Relaxed structures: Pnma NiSi(111) on Fm-3m TaN(100)

2 cells of NiSi(111) on 8 of TaN(100), with [1-10] along [011]; the film is strained by +3.4% and −1.8% in the plane and −0.3% along its normal. The learned potential PET-MAD placed the film on the substrate, for up to three pairs of terminations. DFT then relaxed up to 6 Å on each side of the interface, with the rest of the substrate held and the rest of the film rigid, and the same atoms of each slab alone.

The interface (48 N, 40 Ni, 40 Si and 48 Ta atoms), relaxed in r2SCAN+rVV10:
176
Lattice="-6.2063 0 0 -3.1032 -12.4126 0 0 0 38.4" pbc="T T F"
N -6.484 -9.41 7.065
N -3.381 -9.41 7.065
N -6.484 -6.307 7.065
N -3.381 -6.307 7.065
N -6.484 -3.204 7.065
N -3.381 -3.204 7.065
N -3.381 -0.101 7.065
N -0.277 -0.101 7.065
Ta -8.037 -10.965 7.426
Ta -4.934 -10.965 7.426
Ta -8.037 -7.862 7.426
Ta -4.934 -7.862 7.426
Ta -4.934 -4.759 7.426
Ta -1.831 -4.759 7.426
Ta -4.934 -1.655 7.426
Ta -1.831 -1.655 7.426
Ta -6.444 -9.388 9.352
Ta -3.341 -9.388 9.352
Ta -6.444 -6.285 9.352
Ta -3.341 -6.285 9.352
Ta -6.444 -3.182 9.352
Ta -3.341 -3.182 9.352
Ta -3.341 -0.079 9.352
Ta -0.238 -0.079 9.352
N -7.995 -10.936 9.603
N -4.892 -10.936 9.603
N -7.995 -7.833 9.603
N -4.892 -7.833 9.603
N -4.892 -4.73 9.603
N -1.789 -4.73 9.603
N -4.892 -1.627 9.603
N -1.789 -1.627 9.603
N -6.507 -9.402 11.606
N -3.404 -9.402 11.606
N -6.507 -6.299 11.606
N -3.404 -6.299 11.606
N -6.507 -3.196 11.606
N -3.404 -3.196 11.606
N -3.404 -0.093 11.606
N -0.301 -0.093 11.606
Ta -8.05 -10.951 11.818
Ta -4.947 -10.951 11.818
Ta -8.05 -7.848 11.818
Ta -4.947 -7.848 11.818
Ta -4.947 -4.744 11.818
Ta -1.844 -4.744 11.818
Ta -4.947 -1.641 11.818
Ta -1.844 -1.641 11.818
Ta -3.421 -12.354 13.846
Ta -6.336 -9.342 13.839
Ta -3.204 -6.343 13.825
Ta -6.399 -3.25 13.826
Ta -3.514 -3.109 13.837
Ta -3.481 -0.239 13.807
Ta -3.445 -9.483 13.861
Ta -6.54 -6.276 13.851
N -5.1 -11.055 14.008
N -7.938 -10.907 13.99
N -7.995 -8.001 14.027
N -4.867 -7.743 14.036
N -4.864 -4.842 14.022
N -1.881 -4.599 13.975
N -1.773 -1.648 13.958
N -5.116 -1.582 14.069
N -6.461 -9.377 16.044
N -3.486 -6.242 16.041
N -3.404 -0.047 16.027
N -3.244 -9.346 16.094
N -6.341 -6.34 16.085
Ta -1.763 -4.938 16.104
N -3.351 -3.305 16.091
N -6.601 -3.151 16.06
Ta -2.058 -1.656 16.141
N -0.349 -0.172 16.116
Ta -8.078 -11.001 16.198
Ta -4.854 -10.831 16.151
Ta -7.993 -7.707 16.238
Ta -4.829 -7.929 16.286
Ta -4.99 -4.635 16.281
Ta -4.91 -1.704 16.263
N -5.051 -10.949 18.191
N -1.837 -4.761 18.218
N -1.893 -1.604 18.194
Ta -3.309 -12.316 18.34
N -7.754 -10.979 18.287
Ta -3.147 -9.47 18.338
N -7.79 -7.946 18.335
N -5.061 -7.815 18.328
Ta -3.212 -6.389 18.26
N -4.994 -4.984 18.348
Ta -6.593 -3.294 18.262
N -4.697 -1.336 18.319
Ta -3.556 -3.129 18.368
Ta -6.388 -9.444 19.049
Ta -6.548 -6.289 19.051
Ta -3.19 -0.074 19.061
Ni -5.491 -1.65 20.042
Ni -4.51 -7.803 20.195
Ni -5.328 -4.044 20.395
Ni -3.918 -10.303 20.569
Si -3.084 -3.424 20.922
Si -8.006 -9.691 20.96
Si -0.795 -0.054 20.966
Si -2.856 -6.673 21.152
Ni -6.181 -11.2 21.266
Ni -1.327 -5.057 21.288
Si -5.347 -6 21.423
Ni -6.946 -7.586 21.491
Si -6.862 -2.799 21.52
Si -4.502 -0.428 21.525
Ni -2.426 -1.334 21.649
Si -5.381 -9.168 21.789
Ni -3.142 -8.654 22.449
Ni -4.609 -2.5 22.485
Ni -3.728 -4.933 22.624
Ni -8.573 -11.157 22.651
Si -6.261 -10.817 23.486
Si -1.506 -4.577 23.467
Ni -4.544 -12.339 23.628
Ni -6.096 -6.164 23.621
Si -7.631 -7.872 23.754
Si -3.834 -6.902 23.811
Si -2.951 -1.646 23.838
Ni -0.699 -2.43 23.908
Si -5.416 -0.701 23.855
Ni -5.38 -8.612 23.993
Si -5.226 -4.007 24.145
Si -3.724 -10.192 24.168
Ni -7.659 -9.86 24.931
Ni -2.971 -3.662 24.908
Ni -6.77 -12.325 25.214
Ni -2.123 -6.123 25.18
Si -4.505 -11.994 25.882
Si -6.056 -5.788 25.882
Ni -4.404 -7.339 26.101
Ni -5.955 -1.133 26.101
Si -5.9 -9.08 26.232
Si -1.245 -2.873 26.232
Si -2.143 -8.097 26.313
Si -3.694 -1.891 26.313
Ni -3.642 -9.838 26.443
Ni -5.194 -3.632 26.443
Si -8.192 -11.39 26.661
Si -3.538 -5.184 26.661
Ni -5.913 -11.061 27.378
Ni -1.259 -4.854 27.378
Ni -6.625 -7.311 27.596
Ni -1.97 -1.105 27.596
Si -4.376 -6.973 28.384
Si -5.928 -0.767 28.384
Ni -2.715 -8.539 28.532
Ni -4.267 -2.333 28.532
Si -4.24 -10.197 28.743
Si -6.681 -9.303 28.736
Si -5.791 -3.99 28.743
Si -2.026 -3.097 28.736
Ni -8.191 -11.022 28.916
Ni -3.536 -4.815 28.916
Si -1.904 -6.414 29.047
Si -3.456 -0.208 29.047
Ni -4.297 -12.208 29.771
Ni -5.848 -6.002 29.771
Ni -5.027 -8.456 30.142
Ni -6.579 -2.249 30.142
Si -2.858 -8.08 30.87
Si -4.409 -1.873 30.87
Ni -7.263 -9.572 30.953
Ni -2.608 -3.366 30.953
Ni -6.734 -12.046 31.196
Si -8.878 -11.127 31.215
Si -5.04 -10.489 31.237
Ni -2.079 -5.84 31.196
Si -4.223 -4.921 31.215
Si -6.592 -4.283 31.237
Si -6.713 -7.434 31.374
Si -2.058 -1.228 31.374

The strained slab of Pnma NiSi(111) alone (40 Ni and 40 Si atoms), relaxed in r2SCAN+rVV10:
80
Lattice="-6.2063 0 0 -3.1032 -12.4126 0 0 0 25.6" pbc="T T F"
Ni -4.635 -7.686 7.224
Ni -6.186 -1.48 7.225
Ni -3.67 -10.1 7.597
Ni -5.222 -3.893 7.597
Si -7.699 -9.675 7.939
Si -3.045 -3.469 7.939
Si -2.945 -6.751 8.245
Si -4.496 -0.545 8.245
Si -3.934 -12.16 8.256
Ni -6.077 -11.3 8.339
Si -5.486 -5.954 8.256
Ni -1.422 -5.093 8.339
Ni -7.023 -7.582 8.603
Ni -2.368 -1.376 8.602
Si -5.35 -9.148 8.693
Si -6.902 -2.942 8.692
Ni -3.01 -8.717 9.508
Ni -4.561 -2.51 9.507
Ni -8.438 -11.195 9.65
Ni -3.784 -4.989 9.65
Si -6.194 -10.817 10.486
Si -1.539 -4.611 10.486
Ni -4.503 -12.361 10.61
Ni -6.055 -6.155 10.61
Si -7.557 -7.873 10.805
Si -3.807 -6.952 10.794
Si -2.903 -1.667 10.805
Si -5.358 -0.746 10.794
Ni -5.324 -8.653 10.96
Ni -0.67 -2.447 10.96
Si -3.668 -10.237 11.151
Si -5.219 -4.03 11.151
Ni -7.627 -9.877 11.932
Ni -2.972 -3.67 11.932
Ni -6.766 -12.338 12.183
Ni -2.111 -6.132 12.183
Si -4.488 -12.002 12.878
Si -6.04 -5.796 12.878
Ni -4.387 -7.347 13.097
Ni -5.939 -1.141 13.097
Si -5.883 -9.088 13.228
Si -1.229 -2.881 13.228
Si -2.126 -8.105 13.309
Si -3.678 -1.899 13.309
Ni -3.625 -9.846 13.439
Ni -5.177 -3.64 13.439
Si -8.176 -11.398 13.657
Si -3.521 -5.192 13.657
Ni -5.897 -11.069 14.374
Ni -1.242 -4.862 14.374
Ni -6.609 -7.319 14.592
Ni -1.954 -1.113 14.592
Si -4.36 -6.981 15.38
Si -5.911 -0.775 15.38
Ni -2.699 -8.547 15.528
Ni -4.25 -2.341 15.528
Si -4.223 -10.205 15.739
Si -6.664 -9.311 15.732
Si -5.775 -3.998 15.739
Si -2.01 -3.105 15.732
Ni -8.174 -11.03 15.912
Ni -3.519 -4.823 15.912
Si -1.887 -6.422 16.043
Si -3.439 -0.216 16.043
Ni -4.28 -12.216 16.767
Ni -5.832 -6.01 16.767
Ni -5.011 -8.464 17.138
Ni -6.562 -2.257 17.138
Ni -7.246 -9.58 17.949
Si -2.841 -8.088 17.866
Ni -2.591 -3.374 17.949
Si -4.393 -1.881 17.866
Ni -6.718 -12.054 18.192
Si -8.861 -11.135 18.211
Si -5.024 -10.497 18.233
Ni -2.063 -5.848 18.192
Si -4.206 -4.929 18.211
Si -6.575 -4.291 18.233
Si -6.696 -7.442 18.37
Si -2.042 -1.236 18.37

The interface (48 N, 40 Ni, 40 Si and 48 Ta atoms), relaxed in r2SCAN+rVV10:
176
Lattice="-6.2063 0 0 -3.1032 -12.4126 0 0 0 38.4" pbc="T T F"
N -6.484 -9.41 6.938
N -3.381 -9.41 6.938
N -6.484 -6.307 6.938
N -3.381 -6.307 6.938
N -6.484 -3.204 6.938
N -3.381 -3.204 6.938
N -3.381 -0.101 6.938
N -0.277 -0.101 6.938
Ta -8.037 -10.965 7.3
Ta -4.934 -10.965 7.3
Ta -8.037 -7.862 7.3
Ta -4.934 -7.862 7.3
Ta -4.934 -4.759 7.3
Ta -1.831 -4.759 7.3
Ta -4.934 -1.655 7.3
Ta -1.831 -1.655 7.3
Ta -6.444 -9.388 9.225
Ta -3.341 -9.388 9.225
Ta -6.444 -6.285 9.225
Ta -3.341 -6.285 9.225
Ta -6.444 -3.182 9.225
Ta -3.341 -3.182 9.225
Ta -3.341 -0.079 9.225
Ta -0.238 -0.079 9.225
N -7.995 -10.936 9.476
N -4.892 -10.936 9.476
N -7.995 -7.833 9.476
N -4.892 -7.833 9.476
N -4.892 -4.73 9.476
N -1.789 -4.73 9.476
N -4.892 -1.627 9.476
N -1.789 -1.627 9.476
N -6.507 -9.402 11.48
N -3.404 -9.402 11.48
N -6.507 -6.299 11.48
N -3.404 -6.299 11.48
N -6.507 -3.196 11.48
N -3.404 -3.196 11.48
N -3.404 -0.093 11.48
N -0.301 -0.093 11.48
Ta -8.05 -10.951 11.691
Ta -4.947 -10.951 11.691
Ta -8.05 -7.848 11.691
Ta -4.947 -7.848 11.691
Ta -4.947 -4.744 11.691
Ta -1.844 -4.744 11.691
Ta -4.947 -1.641 11.691
Ta -1.844 -1.641 11.691
Ta -3.25 -9.474 13.686
Ta -6.33 -9.291 13.691
Ta -6.282 -6.4 13.692
Ta -3.245 -3.255 13.73
Ta -6.669 -3.175 13.732
Ta -3.53 -0.123 13.718
Ta -0.147 -0.069 13.716
Ta -3.392 -6.229 13.778
N -4.98 -4.61 13.835
N -4.924 -1.826 13.829
N -4.911 -10.998 13.855
N -7.891 -10.855 13.917
N -4.693 -7.924 13.929
N -7.997 -7.815 13.895
N -1.701 -4.921 13.85
N -1.859 -1.492 13.874
N -3.25 -12.318 15.899
N -3.303 -9.403 15.918
N -6.538 -6.237 15.899
N -3.459 -0.182 15.923
N -6.271 -9.34 15.999
N -3.209 -6.337 16.044
Ta -4.847 -4.878 15.989
Ta -1.885 -4.666 16.019
N -6.487 -3.278 15.974
N -3.386 -3.149 15.959
Ta -5.108 -1.656 16
Ta -4.98 -11.051 16.083
Ta -7.86 -10.798 16.139
Ta -7.871 -7.911 16.148
Ta -4.862 -7.708 16.124
Ta -1.718 -1.554 16.072
N -4.63 -7.996 18.138
Ta -6.249 -6.319 18.121
N -4.89 -4.698 18.137
N -1.786 -4.749 18.146
N -1.92 -1.846 18.139
N -4.934 -1.734 18.056
Ta -0.39 -0.235 18.142
Ta -3.335 -0.023 18.118
N -8.047 -10.989 18.168
N -4.737 -10.899 18.171
N -8.091 -7.855 18.183
Ta -6.312 -9.471 18.418
Ta -3.43 -3.261 18.651
Ta -3.237 -9.483 18.83
Ta -3.363 -6.377 18.912
Ta -6.541 -3.121 18.854
Ni -7.326 -7.438 20.117
Ni -2.306 -1.161 20.145
Si -5.139 -6.874 20.665
Si -6.313 -0.742 20.71
Si -4.892 -10.075 20.948
Si -7.301 -9.507 20.94
Ni -4.673 -2.374 20.946
Ni -3.347 -8.377 21.026
Si -2.417 -3.224 21.034
Ni -3.998 -4.785 21.241
Si -6.203 -4.031 21.181
Si -3.951 -0.037 21.224
Ni -8.92 -10.973 21.253
Si -2.41 -6.298 21.472
Ni -4.837 -12.127 22.128
Ni -6.392 -5.987 22.292
Ni -5.591 -8.408 22.409
Ni -0.881 -2.181 22.411
Si -4.813 -1.816 23.142
Si -3.296 -8.035 23.216
Ni -7.828 -9.626 23.345
Ni -3.153 -3.382 23.322
Si -3.146 -11.333 23.504
Si -5.574 -10.396 23.512
Si -4.65 -5.093 23.514
Ni -7.082 -12.1 23.634
Si -7.124 -4.156 23.573
Ni -2.43 -5.871 23.725
Si -7.02 -7.504 23.923
Si -2.32 -1.233 23.882
Ni -4.754 -7.099 24.634
Ni -6.255 -0.914 24.635
Ni -3.886 -9.578 24.881
Ni -5.399 -3.36 24.897
Si -7.797 -9.244 25.602
Si -3.142 -3.037 25.602
Ni -6.144 -10.795 25.821
Ni -1.489 -4.589 25.821
Si -3.883 -11.553 26.034
Si -2.986 -6.329 25.952
Si -5.435 -5.347 26.034
Si -4.537 -0.123 25.952
Ni -6.934 -7.088 26.164
Ni -2.279 -0.881 26.164
Si -5.278 -8.64 26.381
Si -0.623 -2.434 26.381
Ni -3.008 -8.317 27.079
Ni -4.56 -2.111 27.079
Ni -8.368 -10.771 27.329
Ni -3.714 -4.565 27.329
Si -6.113 -10.406 28.088
Si -1.458 -4.199 28.088
Ni -4.459 -11.982 28.292
Ni -6.011 -5.776 28.292
Si -7.533 -7.454 28.441
Si -3.788 -6.573 28.418
Si -2.878 -1.248 28.441
Si -5.339 -0.367 28.418
Ni -5.292 -8.268 28.645
Ni -0.638 -2.061 28.645
Si -3.629 -9.85 28.786
Si -5.18 -3.643 28.786
Ni -7.611 -9.447 29.486
Ni -2.956 -3.24 29.486
Ni -6.818 -11.908 29.734
Ni -2.163 -5.702 29.734
Si -4.553 -11.532 30.615
Ni -4.357 -6.784 30.648
Si -6.104 -5.326 30.615
Ni -5.909 -0.577 30.648
Ni -3.866 -9.278 30.919
Si -2.194 -7.709 30.891
Ni -5.417 -3.072 30.919
Si -3.746 -1.502 30.891
Si -6.027 -8.223 31.023
Si -1.372 -2.016 31.023
Si -8.386 -10.857 31.214
Si -3.732 -4.651 31.214
Ni -6.2 -10.344 31.495
Ni -1.545 -4.137 31.495

The strained slab of Pnma NiSi(111) alone (40 Ni and 40 Si atoms), relaxed in r2SCAN+rVV10:
80
Lattice="-6.2063 0 0 -3.1032 -12.4126 0 0 0 25.6" pbc="T T F"
Ni -7.021 -7.514 7.222
Ni -2.366 -1.308 7.221
Si -4.837 -6.998 7.508
Si -6.389 -0.791 7.509
Si -4.837 -10.185 7.841
Si -7.243 -9.618 7.779
Si -6.388 -3.979 7.841
Si -2.589 -3.412 7.777
Ni -3.189 -8.598 7.875
Ni -4.74 -2.392 7.875
Ni -8.877 -11.094 8.13
Si -2.474 -6.349 8.141
Ni -4.223 -4.888 8.129
Si -4.026 -0.143 8.141
Ni -4.868 -12.178 9.018
Ni -6.42 -5.971 9.019
Ni -5.595 -8.43 9.259
Ni -0.94 -2.224 9.258
Si -3.366 -8.049 9.999
Si -4.918 -1.843 9.999
Ni -7.909 -9.629 10.155
Ni -3.254 -3.423 10.155
Si -3.212 -11.334 10.343
Si -5.663 -10.423 10.337
Si -4.763 -5.127 10.341
Si -7.215 -4.216 10.336
Ni -7.178 -12.118 10.494
Ni -2.524 -5.912 10.495
Si -7.078 -7.489 10.683
Si -2.423 -1.283 10.683
Ni -4.817 -7.12 11.472
Ni -6.368 -0.915 11.473
Ni -3.968 -9.576 11.706
Ni -5.519 -3.37 11.707
Si -7.897 -9.243 12.411
Si -3.243 -3.036 12.411
Ni -6.245 -10.794 12.63
Ni -1.59 -4.588 12.63
Si -3.984 -11.552 12.842
Si -3.086 -6.328 12.761
Si -5.535 -5.346 12.842
Si -4.638 -0.122 12.761
Ni -7.035 -7.087 12.972
Ni -2.38 -0.88 12.972
Si -5.379 -8.639 13.19
Si -0.724 -2.433 13.19
Ni -3.109 -8.316 13.888
Ni -4.66 -2.11 13.888
Ni -8.469 -10.77 14.138
Ni -3.814 -4.564 14.138
Si -6.214 -10.405 14.897
Si -1.559 -4.198 14.897
Ni -4.56 -11.981 15.101
Ni -6.111 -5.775 15.101
Si -7.633 -7.453 15.25
Si -3.888 -6.572 15.227
Si -2.978 -1.246 15.25
Si -5.44 -0.366 15.227
Ni -5.393 -8.267 15.454
Ni -0.738 -2.06 15.454
Si -3.729 -9.849 15.594
Si -5.281 -3.642 15.594
Ni -7.712 -9.445 16.294
Ni -3.057 -3.239 16.294
Ni -6.919 -11.907 16.543
Ni -2.264 -5.701 16.543
Si -4.654 -11.531 17.423
Si -6.205 -5.325 17.423
Ni -4.458 -6.783 17.457
Ni -6.009 -0.576 17.457
Ni -3.966 -9.277 17.727
Si -2.295 -7.708 17.699
Ni -5.518 -3.07 17.727
Si -3.846 -1.501 17.699
Si -6.128 -8.221 17.832
Si -1.473 -2.015 17.832
Si -8.487 -10.856 18.023
Si -3.832 -4.65 18.023
Ni -6.3 -10.342 18.304
Ni -1.645 -4.136 18.304

The interface (48 N, 40 Ni, 40 Si and 48 Ta atoms), relaxed in r2SCAN+rVV10:
176
Lattice="-6.2063 0 0 -3.1032 -12.4126 0 0 0 38.4" pbc="T T F"
N -6.484 -9.41 6.762
N -3.381 -9.41 6.762
N -6.484 -6.307 6.762
N -3.381 -6.307 6.762
N -6.484 -3.204 6.762
N -3.381 -3.204 6.762
N -3.381 -0.101 6.762
N -0.277 -0.101 6.762
Ta -8.037 -10.965 7.123
Ta -4.934 -10.965 7.123
Ta -8.037 -7.862 7.123
Ta -4.934 -7.862 7.123
Ta -4.934 -4.759 7.123
Ta -1.831 -4.759 7.123
Ta -4.934 -1.655 7.123
Ta -1.831 -1.655 7.123
Ta -6.444 -9.388 9.049
Ta -3.341 -9.388 9.049
Ta -6.444 -6.285 9.049
Ta -3.341 -6.285 9.049
Ta -6.444 -3.182 9.049
Ta -3.341 -3.182 9.049
Ta -3.341 -0.079 9.049
Ta -0.238 -0.079 9.049
N -7.995 -10.936 9.3
N -4.892 -10.936 9.3
N -7.995 -7.833 9.3
N -4.892 -7.833 9.3
N -4.892 -4.73 9.3
N -1.789 -4.73 9.3
N -4.892 -1.627 9.3
N -1.789 -1.627 9.3
N -6.507 -9.402 11.303
N -3.404 -9.402 11.303
N -6.507 -6.299 11.303
N -3.404 -6.299 11.303
N -6.507 -3.196 11.303
N -3.404 -3.196 11.303
N -3.404 -0.093 11.303
N -0.301 -0.093 11.303
Ta -8.05 -10.951 11.514
Ta -4.947 -10.951 11.514
Ta -8.05 -7.848 11.514
Ta -4.947 -7.848 11.514
Ta -4.947 -4.744 11.514
Ta -1.844 -4.744 11.514
Ta -4.947 -1.641 11.514
Ta -1.844 -1.641 11.514
Ta -3.219 -9.319 13.509
Ta -3.24 -6.434 13.516
Ta -6.388 -6.184 13.523
Ta -6.328 -3.255 13.511
Ta -3.243 -0.056 13.498
Ta -6.527 -9.415 13.556
Ta -3.485 -3.15 13.563
Ta -0.417 -0.057 13.61
N -8.024 -11.036 13.718
N -4.873 -10.769 13.707
N -4.93 -7.857 13.702
N -4.723 -4.873 13.725
N -1.85 -4.694 13.658
N -1.792 -1.791 13.674
N -4.94 -1.478 13.659
N -7.828 -7.773 13.789
N -3.446 -9.493 15.732
N -6.571 -3.079 15.665
N -3.463 -0.073 15.716
N -6.397 -9.387 15.784
N -3.278 -6.26 15.788
Ta -1.618 -4.753 15.831
N -3.281 -3.194 15.797
Ta -4.895 -1.76 15.829
Ta -4.94 -11.105 15.896
Ta -4.713 -7.835 15.899
N -6.395 -6.372 15.861
Ta -4.97 -4.638 15.882
Ta -1.823 -1.447 15.856
N -0.13 -0.085 15.888
Ta -8.015 -10.84 15.972
Ta -8.07 -7.965 15.989
N -4.921 -7.824 17.944
N -4.758 -4.836 17.909
N -1.871 -4.701 17.868
Ta -6.279 -3.211 17.901
N -1.77 -1.67 17.912
N -4.686 -1.56 17.879
N -7.695 -10.999 18.006
N -4.96 -10.967 17.968
Ta -3.299 -9.442 17.982
N -7.949 -7.807 18.083
Ta -0.078 -0.042 18.214
Ta -6.468 -6.243 18.282
Ta -3.377 -3.232 18.466
Ta -3.344 -6.249 18.654
Ta -3.155 -0.184 18.728
Ta -6.47 -9.463 18.826
Si -4.14 -9.063 20.439
Si -5.583 -2.892 20.401
Ni -8.775 -10.658 20.461
Si -4.163 -12.357 20.636
Si -1.596 -5.428 20.616
Si -5.347 -6.082 20.652
Ni -3.66 -4.484 20.716
Si -6.514 -11.25 20.864
Si -7.805 -8.562 20.917
Si -3.092 -2.128 20.851
Ni -4.954 -0.642 20.861
Ni -3.222 -7.015 21.087
Ni -5.6 -8.097 21.8
Ni -0.888 -1.875 21.866
Ni -6.23 -4.356 22.063
Ni -4.739 -10.589 22.172
Si -8.683 -10.212 22.73
Si -4.004 -3.937 22.841
Ni -2.338 -5.504 22.925
Ni -6.991 -11.748 23.056
Si -5.39 -1.036 23.146
Ni -7.871 -8.037 23.204
Si -3.904 -7.248 23.227
Si -6.338 -6.335 23.164
Si -1.633 -0.17 23.216
Ni -3.176 -1.822 23.287
Si -6.202 -9.564 23.549
Si -1.502 -3.39 23.52
Ni -3.897 -9.259 24.293
Ni -5.456 -3.036 24.295
Ni -3.052 -11.685 24.511
Ni -4.637 -5.493 24.521
Si -2.331 -5.153 25.209
Si -6.968 -11.347 25.277
Ni -6.895 -6.714 25.461
Ni -2.24 -0.508 25.461
Si -2.185 -8.455 25.592
Si -3.737 -2.249 25.592
Si -4.634 -7.472 25.673
Si -6.186 -1.266 25.673
Ni -6.133 -9.213 25.803
Ni -1.478 -3.007 25.803
Si -4.477 -10.766 26.021
Si -6.029 -4.559 26.021
Ni -8.416 -10.439 26.708
Ni -3.761 -4.233 26.708
Ni -2.9 -6.692 26.973
Ni -4.452 -0.486 26.973
Si -6.862 -6.327 27.735
Si -2.207 -0.121 27.735
Ni -5.208 -7.908 27.938
Ni -0.553 -1.702 27.938
Si -6.726 -9.613 28.092
Si -2.978 -8.701 28.07
Si -2.071 -3.407 28.092
Si -4.53 -2.494 28.07
Ni -4.478 -10.406 28.275
Ni -6.03 -4.199 28.275
Si -9 -11.959 28.406
Si -4.345 -5.753 28.406
Ni -6.756 -11.578 29.23
Ni -2.101 -5.372 29.23
Ni -7.546 -7.843 29.354
Ni -2.891 -1.637 29.354
Si -5.206 -7.413 30.199
Si -0.552 -1.206 30.199
Ni -3.541 -8.977 30.279
Ni -5.093 -2.771 30.279
Ni -2.943 -11.457 30.567
Si -5.092 -10.588 30.618
Si -7.598 -9.814 30.591
Ni -4.495 -5.251 30.567
Si -6.644 -4.382 30.618
Si -2.943 -3.608 30.591
Si -2.841 -6.876 30.921
Si -4.393 -0.669 30.921
Ni -6.886 -6.439 31.279
Ni -2.231 -0.232 31.279
Ni -5.948 -8.865 31.675
Ni -1.293 -2.659 31.675

The strained slab of Pnma NiSi(111) alone (40 Ni and 40 Si atoms), relaxed in r2SCAN+rVV10:
80
Lattice="-6.2063 0 0 -3.1032 -12.4126 0 0 0 25.6" pbc="T T F"
Si -3.925 -9.147 7.204
Si -5.476 -2.94 7.204
Si -4.07 -12.315 7.333
Si -5.622 -6.109 7.333
Si -6.468 -11.634 7.395
Ni -8.602 -10.779 7.414
Si -1.813 -5.428 7.395
Ni -3.947 -4.572 7.414
Si -7.775 -8.563 7.66
Ni -3.368 -7.032 7.681
Si -3.12 -2.356 7.66
Ni -4.92 -0.826 7.681
Ni -5.634 -8.135 8.437
Ni -0.979 -1.928 8.437
Ni -4.805 -10.585 8.812
Ni -6.357 -4.378 8.812
Si -8.752 -10.197 9.539
Si -4.097 -3.991 9.539
Ni -7.106 -11.792 9.718
Ni -2.451 -5.585 9.718
Si -6.407 -6.391 9.842
Si -1.753 -0.184 9.842
Si -3.981 -7.295 9.852
Si -5.532 -1.088 9.852
Ni -7.951 -8.057 10.021
Ni -3.297 -1.85 10.021
Si -6.283 -9.612 10.191
Si -1.629 -3.406 10.191
Ni -4.024 -9.281 11.006
Ni -5.576 -3.075 11.006
Ni -3.172 -11.736 11.219
Ni -4.724 -5.53 11.219
Si -7.083 -11.383 11.944
Si -2.428 -5.176 11.944
Ni -7.005 -6.745 12.152
Ni -2.35 -0.539 12.152
Si -2.295 -8.486 12.283
Si -3.847 -2.279 12.283
Si -4.744 -7.503 12.364
Si -6.296 -1.297 12.364
Ni -6.243 -9.244 12.494
Ni -1.589 -3.038 12.494
Si -4.587 -10.796 12.712
Si -6.139 -4.59 12.712
Ni -8.526 -10.47 13.399
Ni -3.872 -4.263 13.399
Ni -3.01 -6.723 13.664
Ni -4.562 -0.516 13.664
Si -6.972 -6.358 14.426
Si -2.318 -0.151 14.426
Ni -5.318 -7.939 14.629
Ni -0.663 -1.733 14.629
Si -6.836 -9.644 14.783
Si -3.088 -8.731 14.761
Si -2.182 -3.437 14.783
Si -4.64 -2.525 14.761
Ni -4.588 -10.436 14.966
Ni -6.14 -4.23 14.966
Si -9.11 -11.99 15.097
Si -4.455 -5.784 15.097
Ni -6.866 -11.609 15.921
Ni -2.211 -5.403 15.921
Ni -7.656 -7.874 16.045
Ni -3.001 -1.667 16.045
Si -5.317 -7.443 16.89
Si -0.662 -1.237 16.89
Ni -3.652 -9.008 16.97
Ni -5.203 -2.802 16.97
Ni -3.054 -11.488 17.257
Si -5.202 -10.619 17.309
Si -7.708 -9.845 17.281
Ni -4.605 -5.281 17.257
Si -6.754 -4.413 17.309
Si -3.053 -3.638 17.281
Si -2.952 -6.906 17.611
Si -4.503 -0.7 17.611
Ni -6.996 -6.469 17.97
Ni -2.341 -0.263 17.97
Ni -6.058 -8.896 18.366
Ni -1.403 -2.69 18.366
